Relaxed surfaces of Ge7GaZr6Sc3Te (Pmmn)

Miller indices refer to the conventional cell with roughly a = 3.9 Å, b = 3.9 Å, c = 46.9 Å. A slab's termination, or an adsorbate's site, needn't be the most stable one. Unless it was free, the lattice is the bulk crystal's, which may come from another functional.

A (110) slab (8 Ga, 56 Ge, 24 Sc, 8 Te and 48 Zr atoms), relaxed in r2SCAN+rVV10 with the first 72 atoms held:
144
Lattice="5.4608 0 0 0 46.9237 0 0 0 24.556" pbc="T T F"
Zr 2.743 1.09 10.23
Ge 0.013 1.636 10.23
Ge 2.743 8.514 10.23
Zr 0.013 8.959 10.23
Sc 2.743 11.223 10.23
Ge 0.013 11.708 10.23
Ga 2.743 18.552 10.23
Sc 0.013 19.062 10.23
Sc 2.743 21.262 10.23
Te 0.013 22.077 10.23
Te 2.743 24.846 10.23
Sc 0.013 25.662 10.23
Sc 2.743 27.862 10.23
Ga 0.013 28.372 10.23
Ge 2.743 35.215 10.23
Sc 0.013 35.701 10.23
Zr 2.743 37.964 10.23
Ge 0.013 38.409 10.23
Ge 2.743 45.288 10.23
Zr 0.013 45.834 10.23
Ge 4.121 3.42 11.595
Zr 1.391 3.948 11.595
Zr 4.121 6.15 11.595
Ge 1.391 6.679 11.595
Ge 4.121 13.498 11.595
Zr 1.391 14.031 11.595
Zr 4.121 16.234 11.595
Ge 1.391 16.82 11.595
Ge 4.121 30.104 11.595
Zr 1.391 30.69 11.595
Zr 4.121 32.893 11.595
Ge 1.391 33.425 11.595
Ge 4.121 40.245 11.595
Zr 1.391 40.774 11.595
Zr 4.121 42.976 11.595
Ge 1.391 43.504 11.595
Zr 0.038 1.09 12.961
Ge 2.769 1.636 12.961
Ge 0.038 8.514 12.961
Zr 2.769 8.959 12.961
Sc 0.038 11.223 12.961
Ge 2.769 11.708 12.961
Ga 0.038 18.552 12.961
Sc 2.769 19.062 12.961
Sc 0.038 21.262 12.961
Te 2.769 22.077 12.961
Te 0.038 24.846 12.961
Sc 2.769 25.662 12.961
Sc 0.038 27.862 12.961
Ga 2.769 28.372 12.961
Ge 0.038 35.215 12.961
Sc 2.769 35.701 12.961
Zr 0.038 37.964 12.961
Ge 2.769 38.409 12.961
Ge 0.038 45.288 12.961
Zr 2.769 45.834 12.961
Ge 1.416 3.42 14.326
Zr 4.147 3.948 14.326
Zr 1.416 6.15 14.326
Ge 4.147 6.679 14.326
Ge 1.416 13.498 14.326
Zr 4.147 14.031 14.326
Zr 1.416 16.234 14.326
Ge 4.147 16.82 14.326
Ge 1.416 30.104 14.326
Zr 4.147 30.69 14.326
Zr 1.416 32.893 14.326
Ge 4.147 33.425 14.326
Ge 1.416 40.245 14.326
Zr 4.147 40.774 14.326
Zr 1.416 42.976 14.326
Ge 4.147 43.504 14.326
Te 2.648 21.845 7.106
Te 5.379 25.078 7.106
Ge 2.834 1.644 7.389
Ge 0.055 8.404 7.399
Ge 2.804 11.732 7.441
Ge 0.073 35.192 7.441
Ge 2.786 38.52 7.399
Ge 0.104 45.28 7.389
Ga 0.095 18.377 7.456
Ga 2.826 28.546 7.456
Sc 5.459 11.144 7.604
Sc 2.741 18.977 7.559
Sc 5.367 21.118 7.581
Sc 2.636 25.806 7.581
Sc 0.011 27.947 7.559
Sc 2.729 35.78 7.604
Zr 0.035 1.063 7.659
Zr 2.735 8.995 7.65
Zr 0.005 37.928 7.65
Zr 2.766 45.861 7.659
Ge 1.396 3.458 8.576
Ge 4.122 6.601 8.585
Ge 1.331 13.515 8.587
Ge 4.061 33.409 8.587
Ge 1.392 40.323 8.585
Ge 4.127 43.465 8.576
Ge 4.066 16.715 8.686
Ge 1.336 30.208 8.686
Zr 4.113 3.863 8.909
Zr 1.386 6.205 8.927
Zr 4.054 13.961 8.926
Zr 1.324 32.963 8.926
Zr 4.117 40.719 8.927
Zr 1.383 43.061 8.909
Zr 1.331 16.21 8.955
Zr 4.061 30.714 8.955
Zr 2.778 1.17 15.64
Sc 2.897 21.234 15.616
Sc 0.167 25.69 15.616
Zr 0.047 45.754 15.64
Zr 0.077 8.885 15.658
Sc 2.849 11.22 15.664
Sc 0.182 18.972 15.7
Sc 2.912 27.952 15.7
Sc 0.118 35.704 15.664
Zr 2.807 38.039 15.658
Ga 2.891 18.492 15.938
Ga 0.161 28.432 15.938
Ge 0.036 1.575 15.979
Ge 2.79 8.478 15.974
Ge 0.1 11.676 15.953
Ge 2.83 35.247 15.953
Ge 0.06 38.446 15.974
Ge 2.766 45.348 15.979
Te 0.16 21.878 16.076
Te 2.89 25.046 16.076
Zr 1.399 3.966 16.901
Zr 4.136 6.091 16.902
Zr 1.471 14.053 16.901
Zr 4.22 16.138 16.904
Zr 1.49 30.786 16.904
Zr 4.201 32.87 16.901
Zr 1.405 40.833 16.902
Zr 4.129 42.958 16.901
Ge 1.437 16.764 17.148
Ge 4.167 30.16 17.148
Ge 4.058 3.386 17.164
Ge 1.336 6.673 17.169
Ge 4.134 13.444 17.157
Ge 1.404 33.48 17.157
Ge 4.066 40.251 17.169
Ge 1.328 43.537 17.164

A (110) slab (8 Ga, 56 Ge, 24 Sc, 8 Te and 48 Zr atoms), relaxed in r2SCAN+rVV10 with the first 56 atoms held:
144
Lattice="5.4608 0 0 0 46.9237 0 0 0 28.6514" pbc="T T F"
Zr 0.038 1.09 12.961
Ge 2.769 1.636 12.961
Ge 0.038 8.514 12.961
Zr 2.769 8.959 12.961
Sc 0.038 11.223 12.961
Ge 2.769 11.708 12.961
Ga 0.038 18.552 12.961
Sc 2.769 19.062 12.961
Sc 0.038 21.262 12.961
Te 2.769 22.077 12.961
Te 0.038 24.846 12.961
Sc 2.769 25.662 12.961
Sc 0.038 27.862 12.961
Ga 2.769 28.372 12.961
Ge 0.038 35.215 12.961
Sc 2.769 35.701 12.961
Zr 0.038 37.964 12.961
Ge 2.769 38.409 12.961
Ge 0.038 45.288 12.961
Zr 2.769 45.834 12.961
Ge 1.416 3.42 14.326
Zr 4.147 3.948 14.326
Zr 1.416 6.15 14.326
Ge 4.147 6.679 14.326
Ge 1.416 13.498 14.326
Zr 4.147 14.031 14.326
Zr 1.416 16.234 14.326
Ge 4.147 16.82 14.326
Ge 1.416 30.104 14.326
Zr 4.147 30.69 14.326
Zr 1.416 32.893 14.326
Ge 4.147 33.425 14.326
Ge 1.416 40.245 14.326
Zr 4.147 40.774 14.326
Zr 1.416 42.976 14.326
Ge 4.147 43.504 14.326
Zr 2.794 1.09 15.691
Ge 0.064 1.636 15.691
Ge 2.794 8.514 15.691
Zr 0.064 8.959 15.691
Sc 2.794 11.223 15.691
Ge 0.064 11.708 15.691
Ga 2.794 18.552 15.691
Sc 0.064 19.062 15.691
Sc 2.794 21.262 15.691
Te 0.064 22.077 15.691
Te 2.794 24.846 15.691
Sc 0.064 25.662 15.691
Sc 2.794 27.862 15.691
Ga 0.064 28.372 15.691
Ge 2.794 35.215 15.691
Sc 0.064 35.701 15.691
Zr 2.794 37.964 15.691
Ge 0.064 38.409 15.691
Ge 2.794 45.288 15.691
Zr 0.064 45.834 15.691
Ge 2.911 1.649 7.425
Ge 0.181 45.275 7.425
Zr 0.109 1.053 7.714
Zr 2.84 45.871 7.714
Ge 1.453 3.456 8.588
Ge 4.183 43.468 8.588
Ge 4.237 6.683 8.766
Ge 1.507 40.241 8.766
Zr 4.178 3.908 8.955
Zr 1.448 43.015 8.955
Zr 1.431 6.131 9.061
Zr 4.161 40.793 9.061
Ge 2.785 8.495 9.947
Ge 0.054 38.429 9.947
Ge 0.131 11.753 10.181
Ge 2.861 35.171 10.181
Zr 2.81 1.105 10.252
Ge 0.1 1.658 10.298
Zr 0.029 8.945 10.299
Sc 2.789 11.209 10.321
Sc 0.059 35.715 10.321
Zr 2.759 37.979 10.299
Ge 2.831 45.265 10.298
Zr 0.08 45.819 10.252
Ge 4.126 13.556 11.315
Ge 1.395 33.368 11.315
Ge 1.457 16.831 11.542
Ge 4.187 30.092 11.542
Ge 4.145 3.443 11.627
Zr 1.419 3.955 11.592
Zr 4.133 6.179 11.59
Zr 1.403 40.744 11.59
Zr 4.149 42.968 11.592
Ge 1.415 43.481 11.627
Ge 1.421 6.7 11.656
Zr 1.379 14.022 11.683
Zr 4.144 16.223 11.734
Zr 1.413 30.701 11.734
Zr 4.11 32.902 11.683
Ge 4.151 40.224 11.656
Zr 1.401 3.915 16.911
Zr 4.132 43.008 16.911
Zr 4.119 6.16 16.974
Ge 4.169 13.466 16.989
Zr 1.458 14.001 17.048
Zr 4.194 16.206 17.037
Ge 1.471 16.794 17.018
Ge 4.202 30.13 17.018
Zr 1.464 30.718 17.037
Zr 4.189 32.922 17.048
Ge 1.439 33.458 16.989
Zr 1.389 40.764 16.974
Ge 4.061 3.381 17.15
Ge 1.331 43.543 17.15
Ge 1.388 6.579 17.352
Ge 4.118 40.345 17.352
Zr 2.781 8.913 18.291
Zr 0.051 38.011 18.291
Sc 0.114 11.158 18.36
Ga 0.127 18.473 18.407
Ga 2.858 28.451 18.407
Sc 2.844 35.765 18.36
Ge 0 8.385 18.523
Sc 2.89 18.998 18.459
Te 2.857 22.067 18.527
Te 0.126 24.856 18.527
Sc 0.159 27.925 18.459
Ge 2.73 38.538 18.523
Sc 0.129 21.216 18.605
Sc 2.859 25.707 18.605
Ge 2.817 11.625 18.672
Ge 0.087 35.298 18.672
Zr 4.193 13.952 19.607
Zr 1.53 16.113 19.645
Zr 4.26 30.811 19.645
Zr 1.462 32.971 19.607
Ge 1.392 13.385 19.871
Ge 4.122 33.539 19.871
Ge 4.254 16.638 19.954
Ge 1.524 30.286 19.954
Sc 0.105 18.87 21.099
Sc 2.957 20.995 21.145
Sc 0.226 25.928 21.145
Sc 2.836 28.054 21.099
Ga 2.749 18.261 21.209
Ga 0.018 28.663 21.209
Te 0.215 21.722 21.667
Te 2.946 25.202 21.667

A (010) slab (6 Ga, 42 Ge, 18 Sc, 6 Te and 36 Zr atoms), relaxed in r2SCAN+rVV10:
108
Lattice="3.8794 0 0 0 46.9237 0 0 0 24.6082" pbc="T T F"
Te 2.91 21.397 7.161
Ga 2.91 28.989 7.213
Ge 0.97 33.853 7.332
Ge 2.91 38.913 7.295
Ge 0.97 43.828 7.314
Ge 2.91 1.851 7.387
Ge 0.97 6.782 7.449
Ge 2.91 11.737 7.461
Ge 0.97 16.596 7.511
Sc 2.91 18.561 7.456
Sc 2.91 35.949 7.503
Sc 2.91 26.251 7.58
Zr 0.97 31.08 7.619
Zr 0.97 40.975 7.585
Zr 2.91 45.914 7.638
Zr 0.97 3.933 7.703
Zr 2.91 8.859 7.715
Zr 0.97 13.824 7.736
Sc 0.97 21.104 9.229
Te 0.97 24.959 9.211
Sc 0.97 28.112 9.31
Ge 0.97 35.416 9.32
Zr 0.97 38.175 9.274
Zr 2.91 43.118 9.325
Zr 0.97 1.145 9.394
Ga 0.97 18.316 9.432
Ge 2.91 30.35 9.39
Zr 2.91 33.144 9.353
Ge 2.91 40.405 9.365
Ge 0.97 45.358 9.411
Ge 2.91 3.395 9.479
Zr 2.91 6.112 9.458
Ge 0.97 8.395 9.507
Sc 0.97 11.07 9.471
Ge 2.91 13.287 9.512
Zr 2.91 15.995 9.514
Sc 2.91 25.81 11.242
Ge 2.91 38.556 11.24
Te 2.91 21.889 11.307
Ga 2.91 28.54 11.281
Zr 0.97 30.889 11.289
Ge 0.97 33.618 11.289
Sc 2.91 35.874 11.253
Zr 0.97 40.867 11.272
Ge 0.97 43.572 11.288
Zr 2.91 45.844 11.333
Ge 2.91 1.618 11.357
Zr 0.97 3.882 11.398
Ge 0.97 6.591 11.422
Zr 2.91 8.835 11.43
Ge 2.91 11.564 11.447
Zr 0.97 13.882 11.403
Ge 0.97 16.665 11.419
Sc 2.91 18.883 11.426
Sc 0.97 28.04 13.183
Ge 2.91 30.259 13.189
Zr 2.91 33.042 13.205
Ge 0.97 35.359 13.161
Zr 0.97 38.088 13.178
Ge 2.91 40.333 13.187
Zr 2.91 43.041 13.21
Zr 0.97 1.079 13.276
Ge 2.91 3.351 13.32
Zr 2.91 6.057 13.336
Ge 2.91 13.306 13.319
Zr 2.91 16.034 13.319
Ga 0.97 18.384 13.327
Te 0.97 25.035 13.301
Ge 0.97 45.306 13.251
Ge 0.97 8.367 13.368
Sc 0.97 11.05 13.356
Sc 0.97 21.114 13.366
Zr 0.97 30.928 15.094
Ge 0.97 33.637 15.096
Sc 2.91 35.853 15.137
Ge 2.91 38.529 15.102
Ge 0.97 43.529 15.129
Ge 2.91 1.566 15.197
Ge 0.97 6.518 15.243
Ge 0.97 16.574 15.218
Ga 2.91 28.608 15.176
Zr 0.97 40.812 15.15
Zr 2.91 45.779 15.215
Zr 0.97 3.806 15.283
Zr 2.91 8.749 15.334
Ge 2.91 11.508 15.288
Zr 0.97 13.779 15.255
Sc 2.91 18.811 15.299
Te 2.91 21.964 15.397
Sc 2.91 25.82 15.379
Zr 2.91 33.1 16.873
Zr 0.97 38.065 16.893
Zr 2.91 42.991 16.905
Zr 0.97 1.009 16.97
Zr 2.91 5.948 17.023
Zr 2.91 15.844 16.989
Sc 0.97 20.673 17.028
Sc 0.97 10.974 17.105
Ge 2.91 30.328 17.097
Ge 0.97 35.187 17.147
Sc 0.97 28.363 17.152
Ge 2.91 40.142 17.159
Ge 0.97 45.073 17.222
Ge 2.91 3.095 17.294
Ge 0.97 8.01 17.313
Ge 2.91 13.071 17.276
Ga 0.97 17.935 17.395
Te 0.97 25.526 17.447

A (011) slab (6 Ga, 42 Ge, 18 Sc, 6 Te and 36 Zr atoms), relaxed in r2SCAN+rVV10 with the first 44 atoms held:
108
Lattice="3.8794 0 0 0 47.0808 0 0 0 28.0474" pbc="T T F"
Zr 2.91 30.823 11.741
Ge 2.91 8.564 11.846
Ge 2.91 33.549 11.964
Sc 2.91 11.264 12.067
Sc 0.97 35.817 12.15
Ge 0.97 13.532 12.253
Ge 0.97 38.516 12.371
Zr 0.97 16.258 12.476
Zr 2.91 40.873 12.564
Ga 2.91 18.568 12.665
Ge 2.91 43.594 12.787
Sc 2.91 21.27 12.887
Zr 0.97 45.916 12.977
Ge 0.97 1.552 13.2
Te 2.91 24.842 13.179
Zr 2.91 3.856 13.388
Sc 2.91 27.847 13.425
Ge 2.91 6.578 13.611
Ge 0.97 30.082 13.608
Zr 0.97 8.851 13.797
Zr 0.97 32.862 13.836
Ge 0.97 11.591 14.022
Ge 2.91 35.176 14.026
Zr 2.91 13.905 14.211
Zr 2.91 37.916 14.25
Ge 2.91 16.685 14.439
Ge 0.97 40.189 14.436
Sc 0.97 18.92 14.622
Zr 0.97 42.911 14.659
Ge 2.91 45.215 14.848
Te 0.97 21.925 14.868
Zr 2.91 0.851 15.07
Sc 0.97 25.498 15.161
Ge 0.97 3.173 15.26
Ga 0.97 28.199 15.382
Zr 0.97 5.894 15.483
Zr 2.91 30.509 15.571
Ge 2.91 8.251 15.676
Ge 2.91 33.235 15.795
Sc 2.91 10.95 15.897
Sc 0.97 35.503 15.98
Ge 0.97 13.218 16.083
Ge 0.97 38.203 16.202
Zr 0.97 15.944 16.306
Ga 0.97 29.424 7.501
Sc 0.97 26.7 7.598
Zr 2.91 31.43 8.114
Ge 2.91 34.215 8.056
Sc 0.97 36.279 8.422
Ge 0.97 39.255 8.464
Zr 2.91 41.291 8.917
Ge 2.91 44.186 8.853
Te 2.91 25.259 9.076
Ge 0.97 2.099 9.272
Zr 0.97 46.257 9.326
Sc 2.91 28.332 9.518
Zr 2.91 4.175 9.735
Ge 2.91 7.096 9.683
Ge 0.97 30.522 9.81
Zr 0.97 33.314 10.004
Zr 0.97 9.171 10.113
Ge 0.97 12.116 10.104
Ge 2.91 35.579 10.185
Zr 2.91 38.345 10.376
Zr 2.91 14.202 10.536
Ge 2.91 17.038 10.556
Ge 0.97 40.569 10.645
Sc 0.97 19.027 10.732
Te 0.97 21.87 10.822
Zr 0.97 43.301 10.797
Ge 2.91 45.559 11.048
Zr 2.91 1.215 11.208
Sc 0.97 25.777 11.196
Ge 0.97 3.498 11.458
Ga 0.97 28.507 11.543
Zr 0.97 6.242 11.62
Zr 2.91 40.525 16.428
Ga 2.91 18.26 16.505
Ge 2.91 43.269 16.59
Zr 0.97 45.553 16.839
Sc 2.91 20.99 16.851
Ge 0.97 1.208 16.999
Zr 2.91 3.466 17.25
Te 2.91 24.897 17.225
Sc 2.91 27.74 17.315
Ge 2.91 6.198 17.403
Ge 0.97 29.729 17.491
Zr 0.97 32.565 17.511
Zr 0.97 8.422 17.671
Ge 0.97 11.188 17.862
Ge 2.91 34.651 17.943
Zr 2.91 37.596 17.934
Zr 2.91 13.453 18.043
Ge 2.91 16.245 18.237
Zr 0.97 42.592 18.313
Ge 0.97 39.671 18.365
Sc 0.97 18.435 18.53
Zr 2.91 0.51 18.721
Ge 2.91 44.668 18.775
Te 0.97 21.508 18.971
Zr 0.97 5.476 19.13
Ge 0.97 2.581 19.194
Ge 2.91 7.512 19.584
Sc 2.91 10.488 19.625
Zr 0.97 15.337 19.934
Ge 0.97 12.552 19.991
Sc 2.91 20.067 20.449
Ga 2.91 17.343 20.547
